Relaxed structures from a DFT study of perovskite BaTiO3 with 1 Y for Ti and 1 Ta for Ti in 8 formula units; lowest arrangement found, stress-free

They can include metastable forms, forms that only their symmetry keeps from distorting, and reference structures, such as a clean host or a free molecule. Many lattices were held, and may come from another functional. Learned potentials proposed many of the starting structures, and made any amorphous part.

A crystal, started in the perovskite structure (8 Ba, 24 O, 1 Ta, 6 Ti and 1 Y atoms), loosely relaxed in PBEsol with the lattice free:
40
Lattice="8.0383 -0.0019 0.0021 -0.002 8.2691 0.018 0.0021 0.0181 8.0573" pbc="T T T"
O 2.063 2.089 0.027
Ba 0.002 4.09 0.022
Ba 4.104 4.075 0.014
Ba 4.085 8.179 0.037
Ba 8.01 8.177 0.043
O 6.081 2.099 0.069
O 6.034 6.185 0.108
O 1.982 6.288 0.19
Ti 5.991 1.952 1.935
O 6.062 0.106 2.033
O 2.06 0.158 2.023
Ti 1.97 1.95 1.975
O 0.084 2.105 2.039
O 4.113 2.104 2.042
O 2.063 4.166 2.028
O 6.066 4.176 2.044
Ti 2.138 6.009 2.028
Ti 6.12 6.033 1.96
O 4.037 6.192 2.054
O 7.984 6.191 2.056
O 1.982 6.29 3.886
O 2.065 2.099 4.047
Ba 0.014 4.089 3.967
Ba 4.095 4.067 3.98
Ba 4.079 8.191 3.984
Ba 8.024 8.185 3.979
O 6.084 2.107 4.082
O 6.034 6.194 4.061
Ti 6.053 6.017 5.949
O 6.063 0.165 6.05
Ti 6.061 1.957 5.953
Ta 2.042 2.065 6.022
O 2.056 0.14 6.069
O 0.042 2.105 6.068
O 4.072 2.104 6.066
O 2.054 4.027 6.076
O 6.063 4.174 6.055
Y 2.033 6.2 6.059
O 4.206 6.297 6.121
O 7.893 6.301 6.117

A crystal, started in the perovskite structure (Ba8TaTi6YO24), relaxed in PBEsol with the lattice free:
{"group": "Cm", "cell": {"a": 11.394, "b": 11.38, "c": 8.262, "beta": 90.34}, "sites": [["Ba", "2a", 0.488, 0, 0.5024], ["Ba", "2a", 0.4883, 0, 0.0006], ["Ba", "2a", 0.4969, 0.5, 0.9974], ["Ba", "2a", 0.4982, 0.5, 0.5028], ["Ba", "4b", 0.2413, 0.2453, 0.9986], ["Ba", "4b", 0.242, 0.2445, 0.5025], ["O", "2a", 0.2474, 0, 0.4798], ["O", "2a", 0.2476, 0, 0.9875], ["O", "2a", 0.2477, 0.5, 0.0065], ["O", "2a", 0.2481, 0.5, 0.4767], ["O", "4b", 0.1141, 0.3616, 0.7323], ["O", "4b", 0.1219, 0.3745, 0.2392], ["O", "4b", 0.1252, 0.1225, 0.2381], ["O", "4b", 0.1274, 0.1209, 0.7438], ["O", "4b", 0.3725, 0.3748, 0.2392], ["O", "4b", 0.3728, 0.1245, 0.7437], ["O", "4b", 0.3743, 0.1266, 0.2381], ["O", "4b", 0.3847, 0.3678, 0.7317], ["O", "4b", 0.4957, 0.2499, 0.9887], ["O", "4b", 0.496, 0.2499, 0.4737], ["Ta", "2a", 0.2424, 0.5, 0.2438], ["Ti", "2a", 0.2349, 0, 0.2561], ["Ti", "2a", 0.2369, 0, 0.7624], ["Ti", "4b", 0.487, 0.2466, 0.2566], ["Ti", "4b", 0.4887, 0.2434, 0.7655], ["Y", "2a", 0.2454, 0.5, 0.7436]]}

A crystal, started in the perovskite structure (Ba8TaTi6YO24), relaxed in r2SCAN+rVV10 with the lattice free:
{"group": "Cm", "cell": {"a": 11.436, "b": 11.421, "c": 8.284, "beta": 90.33}, "sites": [["Ba", "2a", 0.4885, 0, 0.5012], ["Ba", "2a", 0.489, 0, 0.9997], ["Ba", "2a", 0.4968, 0.5, 0.9967], ["Ba", "2a", 0.4983, 0.5, 0.5018], ["Ba", "4b", 0.2416, 0.2457, 0.9978], ["Ba", "4b", 0.2422, 0.2446, 0.5014], ["O", "2a", 0.2472, 0.5, 0.0074], ["O", "2a", 0.2474, 0, 0.4787], ["O", "2a", 0.2475, 0, 0.9871], ["O", "2a", 0.2477, 0.5, 0.4762], ["O", "4b", 0.1136, 0.3617, 0.734], ["O", "4b", 0.1222, 0.3749, 0.2399], ["O", "4b", 0.1253, 0.1221, 0.2384], ["O", "4b", 0.1277, 0.1204, 0.7438], ["O", "4b", 0.3722, 0.3749, 0.2397], ["O", "4b", 0.3729, 0.1248, 0.7439], ["O", "4b", 0.3746, 0.1272, 0.2385], ["O", "4b", 0.3846, 0.3673, 0.7334], ["O", "4b", 0.4955, 0.2499, 0.9886], ["O", "4b", 0.4959, 0.2501, 0.473], ["Ta", "2a", 0.2424, 0.5, 0.2438], ["Ti", "2a", 0.2345, 0, 0.2557], ["Ti", "2a", 0.2367, 0, 0.7624], ["Ti", "4b", 0.4869, 0.2466, 0.2564], ["Ti", "4b", 0.4885, 0.2432, 0.7657], ["Y", "2a", 0.2455, 0.5, 0.7434]]}

A crystal, started in the perovskite structure (Ba8TaTi6YO24), relaxed in LDA with the lattice free:
{"group": "Cm", "cell": {"a": 11.285, "b": 11.278, "c": 8.166, "beta": 90.24}, "sites": [["Ba", "2a", 0.4885, 0, 0.9996], ["Ba", "2a", 0.4885, 0, 0.502], ["Ba", "2a", 0.4976, 0.5, 0.9967], ["Ba", "2a", 0.4987, 0.5, 0.5018], ["Ba", "4b", 0.242, 0.2451, 0.9979], ["Ba", "4b", 0.2427, 0.2446, 0.5018], ["O", "2a", 0.2468, 0.5, 0.0062], ["O", "2a", 0.247, 0.5, 0.4776], ["O", "2a", 0.247, 0, 0.4821], ["O", "2a", 0.2472, 0, 0.9883], ["O", "4b", 0.114, 0.3617, 0.7318], ["O", "4b", 0.121, 0.374, 0.2395], ["O", "4b", 0.1243, 0.123, 0.2387], ["O", "4b", 0.1263, 0.1214, 0.744], ["O", "4b", 0.3721, 0.1243, 0.7438], ["O", "4b", 0.3723, 0.3747, 0.2395], ["O", "4b", 0.3734, 0.1261, 0.2388], ["O", "4b", 0.3843, 0.368, 0.7311], ["O", "4b", 0.4955, 0.2501, 0.9898], ["O", "4b", 0.4958, 0.25, 0.4759], ["Ta", "2a", 0.2435, 0.5, 0.244], ["Ti", "2a", 0.2367, 0, 0.2552], ["Ti", "2a", 0.2379, 0, 0.7601], ["Ti", "4b", 0.4889, 0.2467, 0.2561], ["Ti", "4b", 0.4897, 0.2445, 0.7639], ["Y", "2a", 0.2453, 0.5, 0.7439]]}
